Relaxed surfaces of Rb4La4ReTa6SbO28 (P1)

Miller indices refer to the conventional cell with roughly a = 7.8 Å, b = 7.8 Å, c = 11.1 Å, alpha = 90.0°, beta = 88.7°, gamma = 90.0°. A slab's termination, or an adsorbate's site, needn't be the most stable one. Unless it was free, the lattice is the bulk crystal's, which may come from another functional.

A (001) slab (4 La, 28 O, 4 Rb, 1 Re, 1 Sb and 6 Ta atoms), relaxed in r2SCAN with the first 22 atoms held:
44
Lattice="7.7633 0 0 0.0236 7.7959 0 0 0 26.6921" pbc="T T F"
O 3.986 1.188 11.338
O 7.453 1.194 11.385
O 0.055 5.034 11.381
O 3.586 5.038 11.432
O 5.689 3.248 11.566
O 1.874 7.175 11.671
O 7.414 7.029 13.093
O 4.104 7.061 13.072
La 5.71 1.187 13.192
La 1.812 1.277 13.187
O 0.165 3.131 13.225
O 3.464 3.087 13.226
La 1.816 4.999 13.208
La 5.723 5.127 13.154
O 5.706 3.071 14.849
O 1.839 6.964 14.878
O 3.867 5.104 14.996
O 7.556 5.111 15.037
O 3.672 1.181 15.078
O 7.729 1.186 15.067
O 5.727 7.16 15.24
O 1.82 3.289 15.368
Rb 1.932 1.33 8.333
Rb 5.651 5.28 8.372
O 3.945 3.199 9.15
O 7.471 3.15 9.153
O 3.558 7.03 9.173
O 0.151 7.113 9.378
Ta 3.774 3.125 10.911
Ta 7.624 3.102 10.918
Sb 3.781 7.013 11.008
O 1.834 2.856 11.078
O 5.734 6.544 11.052
Re 7.676 6.989 11.057
Ta 3.78 3.138 15.46
Ta 7.626 3.142 15.474
Ta 3.768 7.027 15.483
Ta 7.681 7.034 15.495
O 3.968 3.143 17.23
O 7.439 3.13 17.242
O 3.634 6.979 17.242
O 0.053 7.006 17.256
Rb 5.691 1.081 18.108
Rb 1.829 4.897 18.098
